Relaxed structures from a DFT study of an adatom of H on the S face on free-standing monolayer MoSSe (Janus 2H)

They can include metastable forms and reference structures, such as a clean host or a free molecule. Learned potentials proposed many of the starting structures, and made any amorphous part.

A slab (HMo36S36Se36, charge -2, net moment 1 μB), relaxed in r2SCAN+rVV10:
109
Lattice="19.4219 0 0 -9.7109 16.8198 0 0 0 19" pbc="T T F"
Se 6.499 1.859 7.283
Se 9.722 1.863 7.323
Se 12.953 1.866 7.343
Se 4.86 4.697 7.283
Se 8.099 4.676 7.314
Se 11.338 4.673 7.333
Se 3.229 7.468 7.346
Se 6.475 7.487 7.323
Se 9.716 7.482 7.333
Se 12.954 7.479 7.348
Se 4.85 10.28 7.343
Se 8.093 10.284 7.343
Se 3.233 13.079 7.35
Se -1.628 15.881 7.346
Se 1.618 15.879 7.343
Se 0.019 1.87 7.394
Se 3.211 1.854 7.376
Se 16.191 1.866 7.355
Se 1.622 4.644 7.38
Se -1.607 4.666 7.367
Se 14.576 4.672 7.353
Se -3.23 7.474 7.361
Se 0.005 7.459 7.367
Se -4.853 10.285 7.361
Se -1.619 10.278 7.363
Se 1.614 10.274 7.356
Se 11.334 10.286 7.353
Se -6.473 13.094 7.367
Se -3.248 13.094 7.367
Se -0.006 13.079 7.356
Se 6.473 13.083 7.351
Se 9.712 13.088 7.355
Se -8.081 15.901 7.394
Se -4.877 15.902 7.38
Se 4.857 15.883 7.351
Se 8.096 15.887 7.36
Mo 4.89 2.822 8.914
Mo 6.481 0.031 9.027
Mo 9.71 0.003 9.025
Mo 8.096 2.799 8.995
Mo 11.327 2.803 9.021
Mo 14.565 2.798 9.039
Mo -3.233 5.604 9.048
Mo 3.267 5.596 9.027
Mo 6.473 5.611 8.995
Mo 9.714 5.608 9.014
Mo 12.948 5.605 9.031
Mo -4.855 8.41 9.045
Mo -1.613 8.407 9.05
Mo 1.622 8.407 9.045
Mo 4.859 8.407 9.026
Mo 8.091 8.407 9.021
Mo 11.329 8.409 9.031
Mo -6.474 11.217 9.047
Mo 0.002 11.214 9.049
Mo 3.236 11.211 9.037
Mo 6.471 11.21 9.032
Mo 9.706 11.213 9.039
Mo -1.619 14.02 9.044
Mo 1.617 14.015 9.037
Mo 4.85 14.013 9.039
Mo 8.088 14.013 9.044
Mo 3.233 16.818 9.032
Mo 6.469 16.817 9.044
Mo 3.211 0.036 9.118
Mo 1.637 2.762 9.118
Mo 17.79 2.8 9.056
Mo 0.002 5.597 9.064
Mo -3.236 11.218 9.05
Mo -4.862 14.023 9.064
Mo 11.321 14.005 9.056
Mo 9.695 16.81 9.069
S 6.447 1.904 10.522
S 9.7 1.875 10.537
S 4.873 4.63 10.521
S 8.087 4.668 10.515
S 11.323 4.67 10.542
S 6.474 7.462 10.537
S 9.706 7.47 10.542
S -0.034 1.857 10.592
S 12.936 1.867 10.55
S 16.169 1.862 10.57
S -1.624 4.668 10.578
S 1.647 4.683 10.574
S 14.56 4.67 10.557
S -3.236 7.474 10.566
S 0.007 7.476 10.571
S 3.252 7.464 10.55
S 12.941 7.471 10.554
S -4.856 10.28 10.566
S -1.617 10.279 10.569
S 1.625 10.277 10.565
S 4.856 10.272 10.552
S 8.086 10.268 10.55
S 11.325 10.273 10.557
S -6.48 13.079 10.578
S -3.233 13.088 10.571
S 0.002 13.088 10.565
S 3.233 13.079 10.558
S 6.467 13.073 10.557
S 9.697 13.071 10.57
S -8.119 15.862 10.592
S -4.831 15.904 10.574
S -1.62 15.903 10.55
S 1.614 15.888 10.552
S 4.845 15.883 10.557
S 8.07 15.872 10.576
S 3.052 1.762 10.85
H 2.086 1.204 11.717

A slab (HMo36S36Se36, charge +1), relaxed in HSE06:
109
Lattice="19.289 0 0 -9.6445 16.7047 0 0 0 19" pbc="T T F"
Se -0.011 1.85 7.345
Se 3.212 1.853 7.278
Se 6.422 1.852 7.265
Se 9.634 1.851 7.259
Se 12.845 1.852 7.264
Se 16.055 1.853 7.278
Se -1.625 4.639 7.278
Se 1.604 4.639 7.278
Se 4.814 4.635 7.272
Se 8.027 4.636 7.26
Se 11.241 4.636 7.26
Se 14.454 4.635 7.271
Se -3.229 7.42 7.265
Se -0.011 7.415 7.271
Se 3.208 7.42 7.265
Se 6.421 7.418 7.26
Se 9.634 7.418 7.258
Se 12.847 7.418 7.26
Se -4.834 10.202 7.259
Se -1.618 10.201 7.26
Se 1.597 10.201 7.26
Se 4.813 10.201 7.259
Se 8.028 10.201 7.26
Se 11.24 10.201 7.26
Se -6.44 12.982 7.265
Se -3.227 12.986 7.26
Se -0.011 12.986 7.259
Se 3.205 12.986 7.26
Se 6.419 12.982 7.264
Se 9.634 12.984 7.271
Se -8.047 15.761 7.278
Se -4.836 15.772 7.271
Se -1.619 15.771 7.26
Se 1.598 15.771 7.26
Se 4.814 15.772 7.27
Se 8.026 15.761 7.278
Mo 8.03 2.78 8.945
Mo 11.238 2.78 8.945
Mo 6.424 5.565 8.948
Mo 9.634 5.563 8.943
Mo 12.844 5.565 8.947
Mo -1.621 8.348 8.948
Mo 1.6 8.348 8.948
Mo 4.815 8.348 8.945
Mo 8.028 8.345 8.943
Mo 11.24 8.345 8.943
Mo 14.453 8.348 8.945
Mo -3.226 11.13 8.943
Mo -0.011 11.13 8.942
Mo 3.205 11.13 8.943
Mo 6.419 11.126 8.945
Mo 9.634 11.125 8.947
Mo 12.848 11.126 8.945
Mo -4.833 13.911 8.948
Mo -1.618 13.914 8.942
Mo 1.597 13.914 8.942
Mo 4.812 13.911 8.947
Mo -3.222 16.7 8.948
Mo -0.011 16.699 8.943
Mo 3.201 16.7 8.947
Mo 1.648 2.807 8.98
Mo 4.823 2.777 8.958
Mo 14.445 2.776 8.957
Mo 17.62 2.807 8.98
Mo -0.011 5.56 8.961
Mo 3.209 5.572 8.958
Mo 16.059 5.572 8.958
Mo 8.02 13.905 8.957
Mo 11.248 13.905 8.958
Mo 9.634 16.639 8.98
Mo -6.441 16.699 8.961
Mo 6.42 16.699 8.96
S -0.011 1.849 10.39
S 3.239 1.848 10.485
S 6.434 1.849 10.467
S 9.634 1.85 10.46
S 12.834 1.849 10.466
S 16.028 1.847 10.485
S 4.825 4.641 10.469
S 8.031 4.636 10.462
S 11.237 4.636 10.462
S 14.443 4.641 10.469
S -1.634 4.665 10.485
S 1.612 4.665 10.485
S -3.232 7.431 10.467
S -0.011 7.427 10.466
S 3.211 7.431 10.467
S 6.423 7.421 10.462
S 9.634 7.418 10.459
S 12.844 7.421 10.462
S -4.833 10.202 10.461
S -1.618 10.205 10.46
S 1.597 10.206 10.46
S 4.812 10.202 10.46
S 8.026 10.197 10.462
S 11.242 10.197 10.462
S -6.432 12.973 10.467
S -3.223 12.984 10.46
S -0.01 12.986 10.457
S 3.202 12.984 10.46
S 6.411 12.973 10.466
S 9.634 12.971 10.469
S -8.029 15.741 10.485
S 8.007 15.741 10.485
S -4.825 15.766 10.466
S -1.615 15.769 10.46
S 1.594 15.769 10.46
S 4.804 15.766 10.466
H -0.012 1.849 11.742

A slab (HMo36S36Se36, net moment 1 μB), relaxed in HSE06:
109
Lattice="19.289 0 0 -9.6445 16.7047 0 0 0 19" pbc="T T F"
Se 3.237 1.838 7.302
Se 6.439 1.849 7.316
Se 9.647 1.852 7.323
Se 12.861 1.855 7.336
Se 4.823 4.641 7.313
Se 8.041 4.639 7.318
Se 11.255 4.64 7.33
Se 14.47 4.638 7.348
Se 1.603 4.668 7.302
Se -3.218 7.416 7.348
Se -0.01 7.418 7.341
Se 3.213 7.436 7.316
Se 6.431 7.428 7.318
Se 9.647 7.425 7.327
Se 12.86 7.423 7.338
Se -4.826 10.206 7.341
Se -1.614 10.204 7.337
Se 1.601 10.208 7.327
Se 4.821 10.212 7.323
Se 8.039 10.211 7.33
Se 11.251 10.209 7.338
Se -6.438 12.994 7.348
Se -3.222 12.989 7.337
Se -0.006 12.989 7.33
Se 3.212 12.992 7.328
Se 6.43 12.994 7.336
Se 9.644 12.996 7.348
Se -4.833 15.771 7.341
Se -1.611 15.771 7.327
Se 1.606 15.774 7.328
Se 4.822 15.776 7.338
Se -0.008 1.851 7.411
Se 16.08 1.858 7.367
Se -1.612 4.622 7.373
Se -8.055 15.781 7.373
Se 8.042 15.78 7.367
Mo 3.213 -0.001 9.032
Mo 6.431 -0.001 9.01
Mo 1.667 2.819 8.958
Mo 4.834 2.78 8.993
Mo 8.039 2.782 9.001
Mo 11.247 2.782 9.011
Mo 14.452 2.782 9.032
Mo -0.002 5.567 9.032
Mo 3.217 5.58 8.993
Mo 6.431 5.569 8.996
Mo 9.642 5.567 9.007
Mo 12.855 5.567 9.022
Mo 16.069 5.567 9.04
Mo -1.61 8.353 9.025
Mo 1.608 8.354 9.01
Mo 4.822 8.354 9.001
Mo 8.035 8.351 9.007
Mo 11.249 8.35 9.017
Mo 14.463 8.351 9.025
Mo -3.217 11.135 9.022
Mo -0.003 11.135 9.014
Mo 3.211 11.135 9.008
Mo 6.425 11.133 9.011
Mo 9.641 11.133 9.022
Mo 12.856 11.133 9.025
Mo -4.823 13.917 9.025
Mo -1.61 13.918 9.014
Mo 1.603 13.918 9.011
Mo 4.815 13.916 9.016
Mo 8.029 13.908 9.032
Mo 11.248 13.916 9.04
Mo -0.003 16.702 9.008
Mo 3.208 16.7 9.016
Mo 6.414 16.696 9.037
Mo 17.656 2.777 9.083
Mo 9.626 16.686 9.083
S 12.839 1.85 10.535
S 3.226 1.871 10.518
S 6.433 1.859 10.519
S 9.638 1.854 10.523
S 1.626 4.642 10.518
S 4.824 4.641 10.504
S 8.032 4.639 10.517
S 11.241 4.637 10.528
S 14.452 4.641 10.548
S -3.219 7.431 10.545
S 0.005 7.431 10.536
S 3.22 7.425 10.519
S 6.426 7.42 10.517
S 9.637 7.42 10.525
S 12.852 7.423 10.537
S -4.824 10.207 10.539
S -1.607 10.211 10.537
S 1.607 10.207 10.527
S 4.817 10.203 10.523
S 8.029 10.2 10.528
S 11.247 10.202 10.537
S -6.426 12.985 10.545
S -3.212 12.992 10.537
S -0.002 12.991 10.529
S 3.207 12.987 10.527
S 6.414 12.978 10.535
S 9.638 12.979 10.548
S -4.814 15.778 10.536
S -1.608 15.777 10.526
S 1.598 15.772 10.527
S 4.802 15.765 10.541
S 16.029 1.845 10.56
S -1.607 4.661 10.561
S 8.005 15.743 10.56
S -8.019 15.766 10.561
S -0.136 1.778 10.735
H 18.304 1.287 11.698

A slab (HMo36S36Se36, net moment 1 μB), relaxed in HSE06:
109
Lattice="19.289 0 0 -9.6445 16.7047 0 0 0 19" pbc="T T F"
Se 3.263 1.845 7.28
Se 6.45 1.85 7.29
Se 16.028 1.846 7.281
Se 9.645 1.85 7.285
Se 12.839 1.85 7.29
Se 4.831 4.637 7.304
Se 8.04 4.641 7.291
Se 11.248 4.641 7.29
Se 14.457 4.638 7.303
Se -1.614 4.654 7.318
Se 1.613 4.652 7.319
Se -3.221 7.423 7.299
Se 0 7.426 7.3
Se 3.22 7.422 7.3
Se 6.432 7.425 7.294
Se 9.644 7.427 7.291
Se 12.856 7.425 7.293
Se -4.825 10.209 7.292
Se -1.609 10.206 7.292
Se 1.609 10.205 7.292
Se 4.825 10.208 7.293
Se 8.039 10.212 7.293
Se 11.25 10.212 7.293
Se -6.43 12.994 7.296
Se -3.214 12.988 7.289
Se 0 12.987 7.288
Se 3.215 12.988 7.289
Se 6.431 12.994 7.296
Se 9.645 13 7.305
Se -8.037 15.784 7.309
Se -4.817 15.771 7.301
Se -1.604 15.769 7.286
Se 1.605 15.769 7.286
Se 4.818 15.772 7.301
Se 8.037 15.783 7.308
Se 0.001 1.908 7.411
Mo 3.229 0.001 8.989
Mo 16.062 0.001 8.988
Mo 1.771 2.797 9.016
Mo 4.858 2.765 8.985
Mo 8.049 2.78 8.973
Mo 11.24 2.78 8.973
Mo 14.431 2.766 8.984
Mo 17.521 2.8 9.016
Mo -0.002 5.595 8.997
Mo 3.231 5.578 8.991
Mo 6.44 5.569 8.978
Mo 9.644 5.569 8.973
Mo 12.849 5.569 8.977
Mo 16.057 5.578 8.99
Mo -1.609 8.358 8.98
Mo 1.608 8.358 8.98
Mo 4.828 8.357 8.977
Mo 8.039 8.355 8.975
Mo 11.25 8.355 8.975
Mo 14.461 8.357 8.977
Mo -6.431 11.138 8.976
Mo -3.215 11.137 8.974
Mo 0 11.135 8.973
Mo 3.215 11.137 8.974
Mo 6.431 11.137 8.976
Mo 9.644 11.137 8.978
Mo -8.028 13.923 8.987
Mo -4.816 13.913 8.977
Mo -1.605 13.916 8.971
Mo 1.606 13.916 8.971
Mo 4.817 13.913 8.977
Mo 8.028 13.923 8.986
Mo -3.2 16.699 8.975
Mo 0 16.698 8.97
Mo 3.201 16.7 8.974
Mo 9.644 16.655 9.004
S 0.001 1.911 10.371
S 3.304 1.831 10.545
S 6.464 1.845 10.497
S 9.645 1.847 10.49
S 12.826 1.845 10.496
S 15.987 1.832 10.544
S 4.845 4.637 10.494
S 8.045 4.638 10.49
S 11.244 4.638 10.49
S 14.443 4.637 10.494
S -1.629 4.676 10.511
S 1.627 4.675 10.51
S -3.225 7.438 10.497
S 0 7.446 10.503
S 3.224 7.437 10.497
S 6.435 7.427 10.491
S 9.644 7.426 10.489
S 12.854 7.427 10.491
S -4.824 10.211 10.491
S -1.608 10.214 10.492
S 1.608 10.214 10.492
S 4.824 10.211 10.491
S 8.038 10.209 10.492
S 11.251 10.209 10.492
S -6.422 12.987 10.496
S -3.209 12.988 10.491
S 0 12.989 10.488
S 3.21 12.989 10.491
S 6.422 12.987 10.496
S 9.644 12.99 10.496
S -8.02 15.765 10.511
S -4.804 15.766 10.493
S -1.599 15.768 10.49
S 1.6 15.768 10.49
S 4.805 15.766 10.492
S 8.019 15.764 10.511
H 0.001 1.846 11.72

A slab (HMo36S36Se36, charge -1), relaxed in HSE06:
109
Lattice="19.289 0 0 -9.6445 16.7047 0 0 0 19" pbc="T T F"
Se 3.252 1.839 7.29
Se 6.447 1.851 7.33
Se 9.654 1.854 7.348
Se 4.833 4.646 7.32
Se 8.05 4.642 7.34
Se 1.611 4.681 7.29
Se 3.219 7.442 7.33
Se 6.438 7.434 7.34
Se 1.605 10.214 7.349
Se 4.826 10.217 7.348
Se -1.604 15.772 7.349
Se -0.027 1.84 7.402
Se 12.868 1.856 7.364
Se 16.093 1.858 7.405
Se -1.602 4.612 7.397
Se 11.265 4.642 7.36
Se 14.481 4.637 7.378
Se -3.208 7.41 7.378
Se -0.006 7.422 7.355
Se 9.655 7.43 7.356
Se 12.869 7.425 7.37
Se -4.821 10.209 7.372
Se -1.61 10.206 7.364
Se 8.045 10.218 7.36
Se 11.257 10.216 7.37
Se -6.438 13.006 7.378
Se -3.218 12.991 7.364
Se -0.001 12.992 7.355
Se 3.216 12.996 7.355
Se 6.434 13 7.364
Se 9.649 13.006 7.378
Se -8.059 15.795 7.396
Se -4.827 15.773 7.355
Se 1.611 15.776 7.355
Se 4.826 15.779 7.366
Se 8.049 15.792 7.405
Mo 1.656 2.813 8.905
Mo 3.228 0.022 9.033
Mo 6.436 0.002 9.025
Mo 9.645 -0.001 9.032
Mo 4.834 2.783 8.994
Mo 8.042 2.784 9.021
Mo 11.251 2.782 9.038
Mo 0.026 5.568 9.033
Mo 3.22 5.579 8.994
Mo 6.436 5.572 9.012
Mo 9.648 5.569 9.032
Mo -1.6 8.354 9.048
Mo 1.612 8.357 9.025
Mo 4.825 8.356 9.021
Mo 8.04 8.355 9.032
Mo 11.256 8.354 9.046
Mo -3.211 11.139 9.049
Mo 0.002 11.138 9.038
Mo 3.214 11.137 9.032
Mo 6.427 11.137 9.038
Mo -4.817 13.926 9.048
Mo -1.605 13.921 9.038
Mo 1.606 13.919 9.036
Mo 4.816 13.918 9.044
Mo 3.21 16.7 9.044
Mo 19.261 0.019 9.128
Mo 17.685 2.749 9.129
Mo 14.454 2.783 9.06
Mo -3.21 5.561 9.068
Mo 12.864 5.568 9.051
Mo -4.817 8.352 9.054
Mo -6.426 11.141 9.053
Mo 9.647 11.14 9.051
Mo -8.041 13.927 9.068
Mo 8.03 13.91 9.06
Mo 6.409 16.693 9.07
S 3.192 1.895 10.512
S 6.425 1.862 10.532
S 9.637 1.856 10.546
S 1.63 4.601 10.512
S 4.82 4.639 10.508
S 8.032 4.64 10.537
S 0.02 7.422 10.549
S 3.218 7.416 10.532
S 6.427 7.42 10.537
S 1.612 10.206 10.548
S 4.819 10.202 10.546
S -4.815 15.795 10.549
S -1.608 15.781 10.548
S 12.842 1.849 10.565
S 16.032 1.84 10.591
S 11.247 4.638 10.554
S 14.463 4.639 10.577
S -1.577 4.659 10.576
S -3.205 7.427 10.57
S 9.642 7.422 10.551
S 12.861 7.425 10.565
S -4.817 10.211 10.567
S -1.599 10.212 10.562
S 8.033 10.205 10.554
S 11.254 10.209 10.565
S -6.422 12.999 10.57
S -3.208 12.998 10.562
S 0.001 12.993 10.554
S 3.208 12.986 10.553
S 6.415 12.98 10.565
S 9.642 12.989 10.577
S 8.003 15.748 10.591
S -8.006 15.793 10.576
S 1.599 15.773 10.553
S 4.799 15.763 10.573
S -0.201 1.74 10.866
H 18.127 1.185 11.71

A slab (HMo36S36Se36, charge +1), relaxed in rev-vdW-DF2:
109
Lattice="19.416 0 0 -9.708 16.8147 0 0 0 19" pbc="T T F"
Se 6.475 1.869 7.24
Se 9.708 1.869 7.234
Se 12.942 1.87 7.239
Se 4.856 4.672 7.245
Se 8.091 4.672 7.233
Se 11.326 4.672 7.233
Se 14.56 4.673 7.246
Se -3.239 7.476 7.242
Se 0 7.472 7.248
Se 3.239 7.475 7.24
Se 6.474 7.473 7.233
Se 9.708 7.473 7.231
Se 12.942 7.474 7.234
Se -4.855 10.275 7.236
Se -1.619 10.275 7.238
Se 1.618 10.275 7.238
Se 4.854 10.275 7.234
Se 8.091 10.275 7.233
Se 11.325 10.275 7.234
Se -6.472 13.074 7.241
Se -3.237 13.078 7.238
Se 0 13.078 7.237
Se 3.237 13.078 7.236
Se 6.472 13.075 7.24
Se 9.708 13.076 7.246
Se -4.857 15.881 7.247
Se -1.619 15.881 7.237
Se 1.619 15.881 7.236
Se 4.857 15.882 7.245
Se 0.001 1.869 7.318
Se 3.244 1.871 7.252
Se 16.173 1.873 7.252
Se -1.624 4.678 7.253
Se 1.625 4.677 7.252
Se -8.089 15.872 7.253
Se 8.089 15.873 7.252
Mo 6.474 0.002 8.948
Mo 9.708 0.001 8.943
Mo 12.942 0.003 8.947
Mo 8.093 2.805 8.943
Mo 11.323 2.805 8.943
Mo 6.478 5.608 8.945
Mo 9.708 5.606 8.94
Mo 12.939 5.608 8.946
Mo -1.621 8.409 8.95
Mo 1.621 8.408 8.949
Mo 4.859 8.409 8.944
Mo 8.091 8.407 8.94
Mo 11.324 8.407 8.941
Mo 14.557 8.409 8.945
Mo -3.238 11.209 8.945
Mo 0 11.209 8.945
Mo 3.237 11.209 8.944
Mo 6.473 11.206 8.944
Mo 9.707 11.204 8.946
Mo 12.943 11.205 8.945
Mo -4.855 14.009 8.949
Mo -1.619 14.013 8.945
Mo 1.619 14.013 8.944
Mo 4.855 14.009 8.948
Mo 3.234 0 8.96
Mo 16.182 0.002 8.959
Mo 1.672 2.833 8.977
Mo 4.865 2.802 8.956
Mo 14.551 2.803 8.957
Mo 17.747 2.834 8.978
Mo -3.242 5.615 8.958
Mo 0.001 5.604 8.961
Mo 3.243 5.615 8.957
Mo -8.085 14.002 8.958
Mo 8.085 14.004 8.957
Mo 9.708 16.755 8.979
S 0.001 1.87 10.398
S 3.271 1.867 10.502
S 6.487 1.869 10.484
S 9.708 1.87 10.478
S 12.929 1.869 10.484
S 16.147 1.868 10.502
S -1.633 4.702 10.503
S 1.635 4.701 10.503
S 4.868 4.679 10.486
S 8.095 4.673 10.477
S 11.321 4.674 10.478
S 14.548 4.678 10.487
S -3.244 7.486 10.486
S 0 7.482 10.486
S 3.245 7.486 10.485
S 6.477 7.476 10.478
S 9.708 7.473 10.475
S 12.938 7.476 10.479
S -4.856 10.275 10.48
S -1.619 10.279 10.481
S 1.619 10.278 10.48
S 4.855 10.275 10.478
S 8.089 10.27 10.478
S 11.325 10.27 10.479
S -6.466 13.065 10.486
S -3.234 13.077 10.48
S 0.001 13.079 10.478
S 3.235 13.076 10.479
S 6.465 13.065 10.484
S 9.707 13.063 10.487
S -8.072 15.852 10.503
S -4.848 15.877 10.485
S -1.615 15.881 10.48
S 1.616 15.881 10.479
S 4.848 15.877 10.483
S 8.071 15.853 10.503
H 0.002 1.87 11.769

A slab (HMo81S81Se81, charge +1), relaxed in r2SCAN+rVV10:
244
Lattice="29.1328 0 0 -14.5664 25.2298 0 0 0 19" pbc="T T F"
Se 12.948 1.87 7.249
Se 16.184 1.87 7.249
Se 11.331 4.674 7.249
Se 14.566 4.673 7.247
Se 17.802 4.674 7.249
Se 9.713 7.477 7.249
Se 12.949 7.476 7.246
Se 16.184 7.476 7.246
Se 19.42 7.477 7.249
Se 8.094 10.279 7.249
Se 11.33 10.279 7.246
Se 14.566 10.279 7.245
Se 17.802 10.279 7.246
Se 21.038 10.279 7.249
Se -6.475 13.082 7.249
Se 6.475 13.082 7.248
Se 9.712 13.082 7.247
Se 12.948 13.081 7.246
Se 16.185 13.081 7.246
Se 19.421 13.082 7.247
Se -8.093 15.884 7.249
Se -4.856 15.885 7.249
Se -1.619 15.884 7.249
Se 1.619 15.884 7.249
Se 4.856 15.885 7.249
Se 8.093 15.885 7.248
Se 11.33 15.883 7.249
Se 14.566 15.883 7.249
Se 17.803 15.883 7.249
Se -3.238 18.689 7.249
Se 0 18.689 7.249
Se 3.238 18.689 7.249
Se -1.619 21.493 7.249
Se 1.619 21.493 7.249
Se 0 24.296 7.249
Se 0.001 1.87 7.343
Se 3.247 1.872 7.277
Se 6.478 1.871 7.263
Se 9.713 1.871 7.253
Se 19.42 1.87 7.253
Se 22.655 1.872 7.262
Se 25.887 1.874 7.277
Se -1.626 4.68 7.278
Se 1.627 4.68 7.277
Se 4.86 4.674 7.269
Se 8.096 4.675 7.255
Se 21.038 4.675 7.255
Se 24.274 4.675 7.27
Se -3.242 7.479 7.265
Se 0 7.474 7.271
Se 3.242 7.478 7.264
Se 6.478 7.477 7.255
Se 22.655 7.477 7.256
Se -4.858 10.28 7.254
Se -1.619 10.277 7.258
Se 1.619 10.277 7.257
Se 4.858 10.28 7.252
Se -3.238 13.081 7.251
Se 0 13.08 7.252
Se 3.237 13.081 7.251
Se -9.711 18.686 7.253
Se -6.475 18.689 7.251
Se 6.475 18.689 7.251
Se 9.712 18.686 7.254
Se 12.949 18.685 7.256
Se 16.184 18.685 7.256
Se -11.33 21.486 7.264
Se -8.095 21.492 7.257
Se -4.857 21.493 7.252
Se 4.857 21.493 7.252
Se 8.095 21.492 7.256
Se 11.33 21.487 7.263
Se 14.566 21.488 7.271
Se -12.946 24.285 7.278
Se -9.714 24.295 7.27
Se -6.475 24.297 7.256
Se -3.238 24.296 7.251
Se 3.238 24.296 7.251
Se 6.476 24.297 7.256
Se 9.714 24.297 7.269
Se 12.947 24.286 7.277
Mo 9.712 0.002 8.944
Mo 12.948 0.002 8.94
Mo 16.185 0.002 8.94
Mo 19.421 0.002 8.944
Mo 8.099 2.807 8.948
Mo 11.332 2.806 8.941
Mo 14.566 2.805 8.939
Mo 17.8 2.806 8.941
Mo 21.034 2.807 8.948
Mo 9.715 5.609 8.942
Mo 12.949 5.609 8.938
Mo 16.183 5.609 8.938
Mo 19.417 5.609 8.942
Mo 4.862 8.414 8.948
Mo 8.097 8.412 8.941
Mo 11.332 8.411 8.938
Mo 14.566 8.411 8.936
Mo 17.801 8.411 8.938
Mo 21.036 8.412 8.942
Mo 24.271 8.414 8.949
Mo -6.477 11.215 8.941
Mo -3.239 11.214 8.945
Mo 0 11.213 8.946
Mo 3.239 11.214 8.944
Mo 6.477 11.215 8.941
Mo 9.713 11.213 8.938
Mo 12.949 11.213 8.936
Mo 16.184 11.213 8.936
Mo 19.419 11.213 8.938
Mo -8.094 14.016 8.939
Mo -4.857 14.016 8.94
Mo -1.619 14.016 8.941
Mo 1.619 14.016 8.941
Mo 4.857 14.016 8.94
Mo 8.094 14.016 8.939
Mo 11.33 14.014 8.938
Mo 14.566 14.014 8.938
Mo 17.802 14.014 8.938
Mo -9.711 16.816 8.941
Mo -6.475 16.819 8.94
Mo -3.238 16.819 8.94
Mo 0 16.819 8.94
Mo 3.238 16.819 8.94
Mo 6.475 16.819 8.94
Mo 9.711 16.816 8.941
Mo 12.948 16.815 8.943
Mo 16.185 16.814 8.942
Mo -8.093 19.621 8.944
Mo -4.856 19.623 8.941
Mo -1.619 19.623 8.94
Mo 1.619 19.623 8.94
Mo 4.856 19.623 8.941
Mo 8.093 19.621 8.944
Mo 11.329 19.616 8.948
Mo 17.803 19.615 8.949
Mo -6.475 22.427 8.946
Mo -3.237 22.427 8.941
Mo 0 22.427 8.94
Mo 3.237 22.427 8.941
Mo 6.475 22.427 8.945
Mo 3.236 0 8.967
Mo 6.477 0.002 8.953
Mo 22.656 0.003 8.952
Mo 25.897 0.001 8.966
Mo 1.672 2.834 8.984
Mo 4.868 2.804 8.963
Mo 24.265 2.804 8.964
Mo 27.463 2.835 8.985
Mo -3.244 5.618 8.965
Mo 0.001 5.607 8.968
Mo 3.245 5.618 8.964
Mo 6.482 5.611 8.951
Mo 22.651 5.611 8.952
Mo -1.622 8.412 8.955
Mo 1.622 8.412 8.954
Mo 14.566 19.614 8.952
Mo -12.942 22.415 8.965
Mo -9.712 22.422 8.954
Mo 9.711 22.423 8.953
Mo 12.942 22.416 8.964
Mo 14.566 25.17 8.986
S 0.001 1.87 10.399
S 3.272 1.867 10.498
S 6.493 1.87 10.477
S 9.719 1.871 10.468
S 12.95 1.871 10.463
S 16.182 1.871 10.463
S 19.414 1.871 10.467
S 22.64 1.87 10.478
S 25.863 1.869 10.498
S -1.634 4.703 10.499
S 1.636 4.703 10.498
S 4.873 4.681 10.481
S 8.104 4.677 10.47
S 11.335 4.675 10.464
S 14.566 4.674 10.461
S 17.798 4.675 10.464
S 21.029 4.677 10.47
S 24.261 4.681 10.482
S -3.248 7.491 10.48
S 0 7.486 10.48
S 3.248 7.491 10.479
S 6.484 7.482 10.47
S 9.717 7.479 10.464
S 12.95 7.477 10.461
S 16.183 7.477 10.461
S 19.416 7.479 10.464
S 22.649 7.483 10.471
S -4.861 10.285 10.468
S -1.621 10.285 10.472
S 1.621 10.284 10.471
S 4.861 10.285 10.468
S 8.097 10.282 10.463
S 11.332 10.28 10.461
S 14.566 10.279 10.46
S 17.801 10.28 10.461
S 21.035 10.282 10.464
S -6.477 13.083 10.463
S -3.239 13.084 10.465
S 0 13.084 10.465
S 3.239 13.084 10.465
S 6.477 13.083 10.463
S 9.713 13.081 10.461
S 12.948 13.079 10.461
S 16.184 13.079 10.461
S 19.42 13.081 10.461
S -8.093 15.882 10.463
S -4.856 15.885 10.463
S -1.619 15.886 10.463
S 1.619 15.886 10.463
S 4.856 15.885 10.463
S 8.093 15.883 10.463
S 11.329 15.88 10.463
S 14.566 15.878 10.464
S 17.804 15.88 10.464
S -9.708 18.681 10.468
S -6.473 18.686 10.465
S -3.237 18.688 10.463
S 0 18.689 10.462
S 3.237 18.688 10.463
S 6.473 18.686 10.465
S 9.708 18.681 10.467
S 12.946 18.677 10.471
S 16.186 18.677 10.471
S -11.322 21.475 10.479
S -8.089 21.488 10.471
S -4.854 21.491 10.465
S -1.618 21.492 10.463
S 1.618 21.492 10.463
S 4.854 21.491 10.465
S 8.089 21.488 10.47
S 11.321 21.476 10.478
S 14.566 21.473 10.482
S -12.93 24.267 10.499
S -9.703 24.29 10.479
S -6.468 24.295 10.47
S -3.234 24.296 10.465
S 0 24.296 10.463
S 3.234 24.296 10.465
S 6.469 24.295 10.47
S 9.703 24.291 10.478
S 12.929 24.268 10.498
H 0.001 1.871 11.755
